Relaxed point defects in LaBiOS2 (P4/nmm)

Each is one defect in a periodic cell, named by the atoms that it adds and removes. Nearby atoms may have rearranged, and its site needn't be the most stable one. Unless it was free, the lattice is the bulk crystal's, which may come from another functional.

S in place of one La atom (Bi16La15O16S33, charge -1), loosely relaxed in r2SCAN+rVV10:
80
Lattice="8.062 8.062 0 -8.062 8.062 0 0 0 13.9766" pbc="T T T"
O -0.857 0.909 0.026
O -1.041 5.054 0.003
O 3.05 5.066 0.029
O -3.007 7.018 -0.001
O 1.003 7.047 0.03
O -7.156 7.208 0.023
O -1.015 9.066 0.03
O 5.076 11.032 0.018
O -2.996 11.112 0.027
O 2.969 13.14 0.02
O 3.031 9.066 0.063
O 1.002 11.093 0.06
S 0.734 0.736 0.375
La -3.026 5.04 1.276
La 0.998 4.974 1.269
La 5.043 5.043 1.261
La 0.985 9.05 1.296
La -3.089 9.061 1.271
La 5.043 9.054 1.306
La 0.991 13.108 1.308
S -1.079 3.035 2.668
S 3.048 3.058 2.653
S -5.04 7.001 2.666
S -1.03 7.041 2.684
S 6.982 7.001 2.693
S 3.019 7.071 2.68
S -1.008 11.098 2.684
S 2.993 11.07 2.683
Bi -1.066 3.005 5.131
Bi 2.938 3.011 5.115
Bi -5.122 7.058 5.128
Bi -1.093 7.042 5.181
Bi 2.955 7.051 5.18
Bi 6.995 7.065 5.153
Bi -1.092 11.091 5.188
Bi 2.954 11.085 5.188
S 1.097 5.049 5.436
S -2.934 9.068 5.443
S -2.923 5.046 5.546
S -6.975 9.055 5.5
S 1.126 9.068 5.482
S 5.124 9.063 5.495
S 1.099 13.08 5.478
S -2.93 13.076 5.551
S 2.906 3.016 8.541
S -1.123 7.047 8.514
S 2.911 7.061 8.522
S -1.122 11.086 8.522
S 2.901 11.085 8.536
S -1.123 3.021 8.559
S -5.145 7.042 8.56
S 6.917 7.04 8.603
Bi -2.935 5.034 8.797
Bi 1.088 5.039 8.774
Bi -6.976 9.062 8.817
Bi -2.93 9.071 8.775
Bi 1.084 9.07 8.818
Bi 5.128 9.074 8.816
Bi -2.962 13.079 8.778
Bi 1.092 13.108 8.81
S -3.018 5.035 11.316
S 1.021 5.076 11.269
S -7.067 9.039 11.326
S -2.972 9.071 11.27
S 1.039 9.085 11.328
S 5.036 9.079 11.33
S -3.063 13.048 11.301
S 1.026 13.087 11.323
La 6.938 6.938 12.535
La -0.977 3.106 12.685
La -4.952 7.083 12.685
La -0.998 7.062 12.75
La 2.998 7.051 12.763
La -5.067 11.054 12.772
La -1.01 11.059 12.76
La 3.019 11.081 12.789
O 0.962 3.207 13.832
O -4.846 9.023 13.827
O 5.083 7.093 13.932
O -0.965 13.147 13.934

S in place of one Bi atom (Bi15La16O16S33, charge +1), loosely relaxed in r2SCAN+rVV10:
80
Lattice="8.062 8.062 0 -8.062 8.062 0 0 0 13.9766" pbc="T T T"
O -5.032 5.039 0.005
O -1.007 5.035 0
O 3.031 5.041 0.004
O -3.017 7.051 0.009
O 1.012 7.051 -0.001
O -1.003 9.07 0.004
O -3.018 11.092 0.011
O 1.011 11.09 0.001
O -1.008 13.108 0
La 1.005 1.01 1.22
La 1.01 5.034 1.244
La 5.049 9.071 1.241
La 1.008 13.108 1.245
La -3.018 5.034 1.273
La 5.045 5.049 1.275
La -3.018 9.071 1.255
La 1.016 9.071 1.26
S -1.012 3.019 2.652
S 3.009 3.015 2.661
S -5.053 7.063 2.66
S -1.014 7.055 2.656
S 3.013 7.054 2.662
S 7.052 7.062 2.653
S -1.014 11.086 2.657
S 3.013 11.088 2.661
Bi 2.921 2.996 5.149
Bi -1.084 7.047 5.147
Bi -5.14 7.079 5.15
Bi -1.083 11.093 5.149
Bi -1.086 3.019 5.156
Bi 2.95 7.053 5.157
Bi 6.977 7.059 5.157
Bi 2.949 11.089 5.159
S -2.901 5.032 5.419
S -6.946 9.068 5.446
S 1.126 9.07 5.448
S -2.902 13.106 5.421
S 1.123 5.027 5.464
S -2.897 9.069 5.473
S 5.148 9.071 5.45
S 1.124 13.111 5.466
S -1.211 3.141 8.517
S 6.85 6.931 8.52
S -1.074 6.966 8.517
S 2.898 7.063 8.533
S 2.899 11.075 8.537
S -1.091 11.159 8.522
S -5.357 7.404 8.65
S -5.358 10.693 8.641
Bi -2.991 5.006 8.796
Bi 0.985 5.046 8.819
Bi 5.066 5.081 8.796
Bi -2.806 9.067 8.825
Bi 1.128 9.072 8.805
Bi 5.128 9.078 8.802
Bi 0.981 13.106 8.818
S -6.594 9.058 9.113
S -6.938 9.069 11.097
S -3.02 5.043 11.295
S 1.009 5.025 11.297
S -2.989 9.073 11.301
S 1.017 9.075 11.3
S 5.061 9.074 11.289
S -3.021 13.095 11.293
S 1.005 13.109 11.3
La -1.033 3.053 12.72
La -5.005 7.031 12.74
La 7.028 7.028 12.718
La -0.997 7.057 12.74
La 3.023 7.06 12.728
La -5.005 11.11 12.741
La -0.998 11.084 12.742
La 3.023 11.081 12.731
O -0.993 1.009 13.907
O 1.01 3.013 13.919
O -7.053 7.067 13.92
O -5.034 9.071 13.941
O -3.019 3.027 13.974
O 5.042 7.053 13.972
O 3.031 9.071 13.974

La in place of one O atom (Bi16La17O15S32, charge +3), relaxed in r2SCAN+rVV10:
80
Lattice="8.062 8.062 0 -8.062 8.062 0 0 0 13.9766" pbc="T T T"
O -0.991 9.07 0.009
La 0.992 1.008 0.584
La 1.036 5.052 1.145
La 1.034 13.087 1.146
La 5.025 5.028 1.167
La -3.037 5.05 1.168
La 1.071 9.069 1.233
La 5.065 9.069 1.184
La -2.85 9.07 1.352
S -0.949 7.01 2.601
S 3.083 7.018 2.578
S -0.949 11.129 2.601
S 3.083 11.121 2.577
S -0.863 2.927 2.702
S -5.059 7.209 2.661
S -5.058 10.932 2.661
S -0.863 15.213 2.702
La -7.047 9.07 3.662
Bi -0.795 7.012 5.119
Bi 3.12 7.038 5.092
Bi -0.794 11.126 5.12
Bi 3.119 11.101 5.091
Bi -4.789 7.29 5.316
Bi -4.789 10.849 5.317
Bi -1.111 3.217 5.376
S 0.976 4.984 5.435
S 4.932 5.01 5.397
S -3.13 5.066 5.395
S 0.968 9.069 5.361
S 4.91 9.07 5.378
S 0.977 13.156 5.436
Bi -1.11 14.923 5.377
S -2.835 9.07 5.494
S 0.297 1.008 6.199
S -0.938 7.087 8.429
S 3.134 7.068 8.439
S -0.937 11.054 8.429
S 3.134 11.071 8.44
S -1.021 3.19 8.545
S -5.067 7.168 8.484
S -5.067 10.973 8.485
S -1.02 14.95 8.545
Bi -3.063 5.003 8.672
Bi 0.938 5.118 8.683
Bi 5.001 5.075 8.673
Bi 0.949 9.069 8.726
Bi 4.99 9.069 8.673
Bi 0.94 13.023 8.683
Bi -3.059 9.07 8.802
Bi -7.022 9.071 8.941
S -2.996 5.015 11.192
S 0.982 5.124 11.198
S 0.969 9.07 11.232
S 5.076 9.069 11.188
S 0.982 13.016 11.199
S -2.996 13.124 11.193
S -3.08 9.07 11.306
S -6.854 9.069 11.492
La 3.088 3.284 12.389
La -4.974 6.793 12.39
La -1.066 3.111 12.544
La -1.065 15.027 12.543
La 3.033 7.11 12.629
La 3.033 11.029 12.63
La -1.003 7.097 12.68
La -1.004 11.042 12.679
O 1.107 3.078 13.732
O -6.955 6.999 13.733
O -5.003 5.01 13.849
O 3.06 5.068 13.848
O 7.04 9.069 13.787
O -2.983 3.033 13.892
O -1.03 5.067 13.894
O 5.08 7.044 13.891
O 1.021 7.064 13.903
O -3.19 7.202 13.906
O 3.058 9.069 13.918
O -3.19 10.938 13.905
O 1.021 11.075 13.904
O -1.03 13.072 13.895

La in place of one O atom (Bi16La17O15S32, charge +5), loosely relaxed in r2SCAN+rVV10:
80
Lattice="8.062 8.062 0 -8.062 8.062 0 0 0 13.9766" pbc="T T T"
O -2.964 2.979 0.006
O 5.098 7.098 0.008
O -0.988 9.07 0.048
O 3.045 9.071 0.002
O -0.763 1.008 0.411
La 4.99 5.001 1.148
La -3.072 5.076 1.144
La 1.078 5.068 1.132
La 1.078 13.07 1.132
La 1.066 9.07 1.276
La 4.971 9.07 1.313
La -2.745 9.069 1.467
La 0.401 1.008 2.392
S -0.959 6.999 2.628
S 3.027 6.977 2.637
S -5.149 7.19 2.592
S -5.149 10.948 2.592
S -0.959 11.14 2.628
S 3.028 11.163 2.636
S -1.176 3.255 2.8
S -1.177 14.887 2.801
Bi -5.023 7.089 5.143
Bi 3.058 7.064 5.148
Bi -5.024 11.052 5.142
Bi 3.058 11.076 5.148
Bi -0.939 7.061 5.153
Bi -0.939 11.078 5.153
S 0.731 1.008 5.424
Bi -1.074 3.153 5.355
S -3.236 9.071 5.423
S 0.879 9.069 5.389
S 4.878 9.07 5.418
Bi -1.074 14.986 5.355
S 4.841 4.981 5.464
S -3.222 5.097 5.464
S 0.832 5.054 5.486
S 0.832 13.086 5.486
S -0.846 2.998 8.509
S -0.927 7.081 8.476
S 3.15 7.06 8.54
S -0.926 11.059 8.476
S 3.149 11.08 8.54
S -0.846 15.141 8.509
Bi -3.081 4.993 8.686
Bi 0.908 5.109 8.746
Bi 4.981 5.084 8.686
S -4.913 6.995 8.703
S -4.914 11.145 8.704
Bi 0.909 13.031 8.747
Bi 0.947 1.007 8.767
Bi -3.13 9.07 8.824
Bi 0.907 9.069 8.752
Bi 4.974 9.07 8.816
S -2.822 4.857 11.219
S -2.822 13.283 11.219
S 0.933 5.139 11.268
S -6.969 9.07 11.313
S 0.94 9.069 11.268
S 5.163 9.069 11.329
S 0.932 13.003 11.268
S -3.126 9.069 11.355
La 3.201 3.493 12.124
La -4.862 6.585 12.124
La 3.062 7.169 12.635
La 3.062 10.971 12.631
La -0.989 7.095 12.707
La -0.989 11.044 12.706
La -0.942 2.971 12.818
La -0.943 15.168 12.82
O 1.29 2.931 13.849
O 3.076 5.106 13.757
O -6.772 7.146 13.85
O 3.075 13.033 13.756
O 1.025 7.074 13.927
O -3.323 7.294 13.888
La -5.738 9.07 13.924
O -3.323 10.845 13.888
O 1.025 11.066 13.925
O -1.005 5.052 13.951
O -1.006 13.087 13.952

La in place of one O atom (Bi16La17O15S32, charge +4, atomic moments summing to 0.7 μB), loosely relaxed in r2SCAN+rVV10:
80
Lattice="8.062 8.062 0 -8.062 8.062 0 0 0 13.9766" pbc="T T T"
O -0.992 9.069 0.009
La 0.997 1.008 0.55
La 1.038 5.056 1.135
La 1.038 13.083 1.136
La -3.036 5.054 1.155
La 1.071 9.069 1.228
La 5.07 9.069 1.182
La -3.036 13.086 1.156
La -2.848 9.07 1.344
S -0.956 7.012 2.607
S 3.088 7.024 2.587
S -0.955 11.127 2.607
S 3.088 11.115 2.586
S -0.797 2.885 2.723
S -5.023 7.157 2.672
S -5.024 10.982 2.672
S -0.798 15.255 2.724
La -6.908 9.07 3.613
Bi -0.86 7.055 5.118
Bi 3.086 7.086 5.088
Bi -0.86 11.084 5.118
Bi 3.085 11.054 5.087
Bi -1.066 3.169 5.365
S 0.918 5.03 5.443
S 4.915 5.021 5.389
S -3.147 5.057 5.388
Bi -4.837 7.052 5.355
S 0.941 9.069 5.368
S 4.921 9.07 5.38
Bi -4.837 11.087 5.355
S 0.918 13.11 5.443
Bi -1.066 14.971 5.365
S -3.056 9.07 5.478
S 0.454 1.008 6.149
S -0.958 7.089 8.427
S 3.114 7.062 8.434
S -0.958 11.052 8.426
S 3.114 11.078 8.433
S -1.018 3.157 8.509
S -5.069 7.138 8.492
S -5.071 11.002 8.492
S -1.019 14.983 8.509
Bi -3.039 4.986 8.694
Bi 0.945 5.122 8.698
Bi 5.023 5.091 8.695
Bi 0.955 9.07 8.745
Bi 4.982 9.07 8.695
Bi 0.945 13.019 8.699
Bi -3.04 9.07 8.786
Bi -6.991 9.07 8.967
S -2.988 5.003 11.202
S 0.978 5.126 11.205
S 5.075 5.074 11.203
S 0.971 9.07 11.244
S 5.078 9.07 11.201
S 0.976 13.014 11.206
S -3.082 9.07 11.293
S -6.852 9.069 11.493
La 3.093 3.289 12.379
La -4.969 6.788 12.379
La -1.066 3.116 12.542
La -1.065 15.023 12.543
La 3.035 7.114 12.63
La 3.034 11.024 12.631
La -1.003 7.101 12.675
La -1.003 11.039 12.675
O 1.11 3.081 13.722
O -6.951 6.997 13.724
O -5.001 5.007 13.843
O 3.061 5.07 13.843
O 7.045 9.07 13.784
O -2.977 3.03 13.9
O -1.027 5.068 13.897
O 5.084 7.046 13.901
O 1.022 7.067 13.905
O -3.191 7.2 13.902
O 3.063 9.069 13.925
O -3.191 10.939 13.902
O 1.021 11.072 13.905
O -1.027 13.071 13.898

La in place of one S atom (Bi16La17O16S31, charge +1), loosely relaxed in r2SCAN+rVV10:
80
Lattice="8.062 8.062 0 -8.062 8.062 0 0 0 13.9766" pbc="T T T"
O -3.009 3.032 0.004
O -5.025 5.045 0.004
O -1.017 5.031 0.005
O 3.037 5.031 0.005
O -3.034 7.046 0.006
O 5.053 7.045 0.005
O 1.009 7.054 0.026
O -1.016 9.07 0.025
O 3.035 9.07 0.023
O -3.035 11.093 0.006
O 1.01 11.085 0.025
O -1.017 13.108 0.005
La -7.052 9.069 0.796
La 1.01 5.017 1.228
La -3.045 9.07 1.24
La 5.064 9.07 1.236
La 1.01 13.122 1.227
La -3.021 5.039 1.259
La 1.01 9.07 1.291
La -3.021 13.1 1.259
S -1.032 7.049 2.674
S 3.055 7.05 2.676
S -1.032 11.09 2.675
S 3.055 11.089 2.675
S -0.876 2.934 2.819
S 2.898 2.935 2.818
S -5.164 7.141 2.819
S -0.876 15.205 2.818
La -7.052 9.069 3.855
Bi -1.088 7.128 5.174
Bi 3.103 7.128 5.177
Bi -1.086 11.011 5.176
Bi 3.104 11.01 5.174
Bi -0.908 3.2 5.481
Bi 2.926 3.201 5.475
S -3.019 5.035 5.499
S 5.043 5.042 5.5
Bi -5.136 6.876 5.476
S -2.977 9.07 5.493
S 1.009 9.07 5.455
S 4.99 9.069 5.496
Bi -0.908 14.939 5.481
S 1.008 5.082 5.588
S 1.008 13.057 5.588
S -1.045 7.057 8.511
S 3.003 7.067 8.514
S -1.045 11.083 8.512
S 3.003 11.073 8.514
S -1.031 3.045 8.573
S 2.983 3.04 8.575
S -5.08 7.038 8.575
S 7.03 7.032 8.571
Bi -7.031 9.07 8.743
Bi -3.004 5.041 8.771
Bi 1.023 5.09 8.83
Bi -2.96 9.07 8.786
Bi 1.03 9.07 8.804
Bi 5.006 9.07 8.785
Bi 1.023 13.05 8.829
Bi -3.004 13.099 8.772
S 1.008 1.007 11.214
S -3.021 5.04 11.274
S 1.01 5.083 11.315
S -2.985 9.07 11.281
S 1.009 9.069 11.302
S 5.003 9.069 11.279
S -3.022 13.099 11.275
S 1.01 13.056 11.314
La -1.063 3.079 12.621
La -4.979 6.998 12.621
La 6.999 6.998 12.621
La -4.981 11.14 12.622
La -1.001 7.067 12.748
La 3.019 7.066 12.747
La -1.001 11.072 12.748
La 3.019 11.073 12.744
O 1.009 3.066 13.803
O -4.996 9.069 13.81
O 7.015 9.069 13.808
O 1.009 15.073 13.803

La in place of one S atom (Bi16La17O16S31, charge +3), relaxed in r2SCAN+rVV10:
80
Lattice="8.062 8.062 0 -8.062 8.062 0 0 0 13.9766" pbc="T T T"
O -5.048 9.087 0.015
O -1.048 9.088 0.008
O -1.031 13.078 0.044
O 0.978 15.109 0.029
O -1.023 5.053 0.058
O 3.022 5.072 0.103
O -2.973 7.043 0.119
O 0.978 7.072 0.065
O 5.001 7.054 0.099
O 3.004 9.093 0.064
O -3.017 11.094 0.065
O 5.014 11.083 0.054
O 3.019 13.032 0.107
La 0.993 1.01 1.285
La 0.989 5.058 1.311
La -3.014 9.079 1.333
La 0.984 9.08 1.294
La 5.013 9.075 1.318
La 0.979 13.07 1.321
La -3.008 5.006 1.377
La 5.022 5.048 1.372
S -1.021 3.01 2.568
S 3.033 3.057 2.624
S -5.014 7.001 2.568
S 7.009 7.023 2.622
S -1.012 7.06 2.742
S 2.969 7.058 2.73
S -1.022 11.073 2.72
S 2.976 11.068 2.729
S -6.931 8.99 4.733
Bi -1.259 3.135 5.031
Bi -5.102 7.042 5.039
Bi 2.944 3.027 5.094
Bi 6.872 6.99 5.089
Bi -1.056 7.029 5.226
Bi 2.905 7.052 5.215
Bi 2.916 11.03 5.213
Bi -1.075 11.07 5.206
S -3.02 5.077 5.442
S 4.994 9.028 5.41
S 0.986 4.92 5.534
S -2.97 9.053 5.493
S -2.989 13.06 5.468
S 1.024 13.122 5.459
S 1.044 9.056 5.563
Bi 0.306 1.456 7.324
S -4.798 6.886 8.21
S -0.632 15.364 8.402
S -4.899 11.067 8.46
Bi 1.035 13.141 8.529
S 3.143 7.072 8.575
Bi -2.909 9.112 8.576
S -0.905 7.009 8.681
S -0.9 11.069 8.688
S 3.112 11.08 8.657
Bi 4.962 4.984 8.85
Bi -3.007 4.992 8.905
Bi 0.986 9.027 8.884
Bi 4.955 9.036 8.876
Bi 0.964 4.9 9.019
S -0.407 2.65 9.705
La -6.328 8.542 9.956
S 1.117 13.907 11.012
S -3.647 8.974 11.074
S -3.019 13.09 11.339
S -3.072 5.076 11.374
S 5.031 9.007 11.362
S 0.966 9.112 11.375
S 1.108 5.125 11.467
La -1.064 3.076 12.805
La -1.005 7.052 12.79
La 3.011 7.082 12.797
La -1.038 11.088 12.785
La 3.026 11.064 12.783
La 3.062 3.115 12.874
La 6.964 7.014 12.86
La -4.968 6.969 12.991
O -1.009 1.011 13.955
O 0.995 3.014 13.961
O 0.975 11.106 13.965

La in place of one S atom (Bi16La17O16S31, charge +5), loosely relaxed in r2SCAN+rVV10:
80
Lattice="8.062 8.062 0 -8.062 8.062 0 0 0 13.9766" pbc="T T T"
O 0.997 7.026 0.049
O -5.039 9.047 0.004
O -1.028 9.048 0.012
O 0.993 11.068 -0.001
O 0.998 15.066 0.033
O -1.008 5.011 0.091
O 3.031 5.043 0.105
O 5.003 7.016 0.096
O 3.023 9.046 0.05
O 5.035 11.043 0.087
O -3 11.059 0.078
O -1.019 13.037 0.065
O 3.042 12.979 0.144
O -2.944 7 0.15
La 1.008 5.03 1.326
La -7.061 9.04 1.268
La -2.987 9.049 1.338
La 1.002 9.039 1.294
La 5.016 9.029 1.328
La 0.987 13.022 1.339
La -2.987 4.967 1.409
La -3.029 13.077 1.376
S -1.014 2.988 2.637
S -5.035 7.013 2.562
S -5.025 11.066 2.638
S -1.036 15.06 2.633
S -1.008 11.036 2.73
S -0.997 7.027 2.755
S 2.996 7.027 2.755
S 3.006 11.034 2.752
S -7.031 8.833 4.852
Bi -5.006 6.928 5.024
Bi -1.207 3.093 5.074
Bi 3.089 3.101 5.088
Bi 6.906 6.955 5.089
Bi -0.975 7.028 5.231
Bi 2.941 7.026 5.234
Bi -1.015 11.006 5.205
Bi 2.955 10.984 5.227
S 1.07 13.071 5.446
S 1.078 4.948 5.545
S -2.956 5 5.534
S -2.94 9.016 5.485
S 5.109 9.044 5.486
S -3.012 12.983 5.522
S 1.059 9.025 5.584
Bi 0.728 1.473 7.305
S -5.21 7.481 8.04
S 7.371 7.635 8.413
Bi -2.982 9.095 8.526
Bi 1.003 13.113 8.467
S -1.1 7.146 8.644
S 3.063 7.113 8.614
S 2.944 3.107 8.653
S -0.95 11.198 8.686
S 2.922 11.216 8.66
S -1.065 3.182 8.792
Bi 5.014 9.116 8.849
Bi 4.895 4.98 8.899
Bi -3.003 5.07 8.915
Bi 1.005 5.143 8.888
Bi 1.02 9.122 8.895
La -6.341 8.534 10.251
S 1.136 13.966 10.969
S -3.668 8.908 11.066
S 5.168 9.011 11.326
S 1.026 4.922 11.365
S -3.033 5.019 11.389
S 0.981 9.079 11.374
S -3.015 13.065 11.361
La -1.073 3.057 12.835
La -0.99 7.002 12.796
La 3.014 7.033 12.783
La -1.018 11.045 12.796
La 3.047 11.021 12.798
La 3.088 3.092 12.889
La -1.088 15.028 12.884
La -4.928 6.898 13.037
O 1.007 2.987 13.973
O 7.068 9.039 13.97

La in place of one S atom (Bi16La17O16S31, charge -1), loosely relaxed in r2SCAN+rVV10:
80
Lattice="8.062 8.062 0 -8.062 8.062 0 0 0 13.9766" pbc="T T T"
O -5.017 5.055 0.005
O -7.049 7.073 0.026
O -0.998 13.123 0.008
La 1.026 1.057 1.218
La 1.024 5.049 1.221
La 5.054 5.054 1.247
La -2.992 9.098 1.234
La 1.022 9.099 1.223
La 5.053 9.104 1.227
La -2.991 5.052 1.263
La 1.018 13.108 1.261
S -0.957 2.998 2.644
S -5.001 7.086 2.622
S -0.942 7.078 2.648
S 2.975 7.069 2.58
S -5.053 11.011 2.687
S -0.993 11.128 2.669
S 3.036 11.127 2.661
S 7.011 7.141 2.813
Bi 5.834 6.93 5.063
Bi -4.624 6.982 5.093
Bi 2.824 7.007 5.089
Bi -0.874 2.921 5.183
Bi -0.817 7.01 5.155
Bi -5.232 10.687 5.188
Bi -0.978 11.116 5.209
Bi 2.999 11.254 5.183
S -2.665 5.058 5.343
S 1.256 4.749 5.521
S -2.7 8.857 5.501
S 1.203 9.251 5.483
S 0.824 13.222 5.538
S 4.924 9.504 5.623
S -3.158 12.507 5.614
La -7.504 7.806 6.109
S -5.505 7.209 8.313
S -1.188 3.19 8.513
S -0.962 7.065 8.514
S 2.991 7.086 8.465
S 7.019 7.206 8.489
S 2.956 11.193 8.537
S -1.145 10.994 8.559
S -4.987 11.121 8.613
Bi -2.958 5.147 8.747
Bi 1.124 9.117 8.749
Bi -2.907 13.092 8.719
Bi 1.152 5.133 8.751
Bi -2.951 9.031 8.767
Bi 5.074 9.198 8.769
Bi 0.973 13.088 8.799
Bi 1.059 1.286 8.991
S -3.018 5.104 11.247
S -2.97 13.145 11.249
S 1.045 5.057 11.258
S -3.023 9.053 11.278
S 1.049 9.099 11.262
S 5.078 9.115 11.285
S 1.029 13.165 11.314
S -7.018 9.101 11.407
La -1.007 3.062 12.708
La -0.985 7.08 12.693
La 3.046 7.079 12.699
La 7.057 7.062 12.728
La -4.993 11.124 12.697
La -0.987 11.116 12.694
La 3.038 11.118 12.698
La -5.007 7.059 12.753
O -0.997 1.034 13.947
O 1.032 3.046 13.925
O 1.025 7.073 13.928
O -5.01 9.096 13.947
O -0.985 9.098 13.939
O 3.04 9.101 13.944
O 1.023 11.123 13.949
O -3.008 3.06 13.952
O -0.99 5.06 13.951
O 3.051 5.053 13.96
O -2.986 7.068 13.971
O 5.051 7.072 13.96
O -2.999 11.112 13.956

La in place of one S atom (Bi16La17O16S31, charge +2, atomic moments summing to 0.7 μB), loosely relaxed in r2SCAN+rVV10:
80
Lattice="8.062 8.062 0 -8.062 8.062 0 0 0 13.9766" pbc="T T T"
O -3.009 3.033 0.008
O -5.024 5.048 0.009
O -1.015 5.029 0.01
O 3.038 5.029 0.01
O -3.03 7.045 0.009
O 1.011 7.049 0.026
O 5.053 7.044 0.008
O -1.011 9.069 0.025
O 3.035 9.069 0.025
O -3.03 11.094 0.009
O 1.012 11.09 0.026
O -1.014 13.11 0.01
La -7.05 9.07 0.791
La 1.011 5.016 1.227
La -3.04 9.069 1.231
La 5.063 9.069 1.231
La 1.013 13.123 1.226
La -3.019 5.039 1.254
La 1.011 9.069 1.282
La -3.019 13.1 1.254
S -1.02 7.043 2.679
S 3.044 7.043 2.679
S -1.02 11.096 2.679
S 3.043 11.096 2.679
S -0.882 2.907 2.828
S 2.901 2.905 2.83
S -5.16 7.172 2.83
S -0.882 15.231 2.828
La 1 1.007 3.853
Bi -1.015 7.102 5.167
Bi 3.029 7.102 5.167
Bi -1.015 11.038 5.167
Bi 3.029 11.037 5.167
Bi -1.038 3.129 5.489
Bi 3.049 3.123 5.482
S -3.02 5.036 5.479
S 5.041 5.041 5.479
Bi -5.012 6.953 5.482
S -2.92 9.07 5.503
S 1.008 9.07 5.451
S 4.935 9.07 5.505
Bi -1.038 15.01 5.489
S 1.006 4.972 5.555
S 1.007 13.168 5.556
S -1.065 3.04 8.542
S -1.059 7.046 8.502
S 6.996 7.036 8.543
S 2.976 7.065 8.502
S -1.059 11.094 8.502
S 2.976 11.074 8.503
S 2.974 3.033 8.551
S -5.088 7.044 8.551
Bi -2.991 5.044 8.801
Bi 1.035 5.092 8.822
Bi -7.015 9.07 8.759
Bi -2.93 9.07 8.806
Bi 1.044 9.07 8.826
Bi 5.001 9.07 8.805
Bi 1.036 13.048 8.822
Bi -2.991 13.095 8.801
S 1.009 1.008 11.217
S -3.017 5.04 11.29
S 1.013 5.074 11.305
S -2.979 9.07 11.292
S 1.015 9.069 11.315
S 5.005 9.07 11.29
S -3.017 13.1 11.29
S 1.013 13.065 11.305
La -1.061 3.079 12.624
La -4.978 6.999 12.623
La -4.978 11.141 12.624
La -1.06 15.06 12.625
La -0.996 7.063 12.746
La 3.019 7.063 12.747
La -0.995 11.075 12.747
La 3.019 11.075 12.746
O 1.011 3.064 13.808
O -4.993 9.07 13.809
O 7.017 9.069 13.809
O 1.012 15.075 13.808

La in place of one S atom (Bi16La17O16S31, charge +4, atomic moments summing to 0.7 μB), loosely relaxed in r2SCAN+rVV10:
80
Lattice="8.062 8.062 0 -8.062 8.062 0 0 0 13.9766" pbc="T T T"
O -5.05 9.073 0.019
O -1.046 9.069 0.01
O -1.032 13.06 0.047
O 0.976 15.092 0.033
O -1.025 5.034 0.066
O 3.022 5.058 0.101
O -2.973 7.028 0.127
O 4.998 7.036 0.092
O 0.98 7.052 0.057
O 3.008 9.074 0.054
O -3.016 11.079 0.072
O 5.018 11.069 0.058
O 3.017 13.015 0.113
La 0.99 0.994 1.278
La 0.993 5.048 1.31
La -3.01 9.065 1.338
La 0.987 9.063 1.289
La 5.009 9.053 1.312
La 0.975 13.049 1.326
La -3.012 4.994 1.381
La 5.022 5.034 1.374
S -1.023 3.002 2.586
S 3.023 3.032 2.63
S -5.026 7.002 2.566
S 7.01 7.015 2.621
S -1.012 7.042 2.744
S 2.978 7.044 2.736
S -1.021 11.055 2.726
S 2.989 11.052 2.736
S -6.958 8.907 4.799
Bi -1.251 3.122 5.029
Bi -5.07 6.994 5.037
Bi 3.007 3.062 5.09
Bi 6.906 6.985 5.084
Bi -1.024 7.037 5.222
Bi 2.92 7.031 5.216
Bi -1.061 11.042 5.211
Bi 2.927 11.009 5.213
S 1.044 4.94 5.549
S -2.972 5.034 5.488
S -2.952 9.037 5.504
S 5.084 9.049 5.464
S -2.99 13.014 5.491
S 1.061 13.096 5.462
S 1.066 9.032 5.578
Bi 0.386 1.618 7.303
S -4.826 7.024 8.217
S 7.438 7.514 8.376
S -4.993 11.028 8.526
Bi 1.04 13.098 8.499
S 3.144 7.076 8.585
Bi -2.926 9.069 8.566
S -0.928 7.064 8.679
S -0.884 11.13 8.687
S 3.054 11.175 8.678
Bi 4.923 4.929 8.864
Bi -2.969 4.981 8.931
Bi 4.964 9.039 8.875
Bi 0.994 9.064 8.889
Bi 0.963 5.039 8.965
S -0.779 2.973 9.413
La -6.275 8.494 10.003
S 1.109 13.972 10.967
S -3.657 8.954 11.075
S -3.023 13.069 11.341
S 1.082 5.041 11.433
S -3.087 5.079 11.393
S 5.072 8.996 11.351
S 0.97 9.095 11.376
La -1.075 3.073 12.802
La -1.008 7.033 12.79
La 3.005 7.06 12.788
La 3.027 11.047 12.786
La -1.039 11.066 12.789
La 3.066 3.1 12.882
La 6.968 6.997 12.865
La -4.969 6.951 13.003
O 0.988 3.003 13.962
O 7.051 9.065 13.955
O 0.977 11.09 13.966
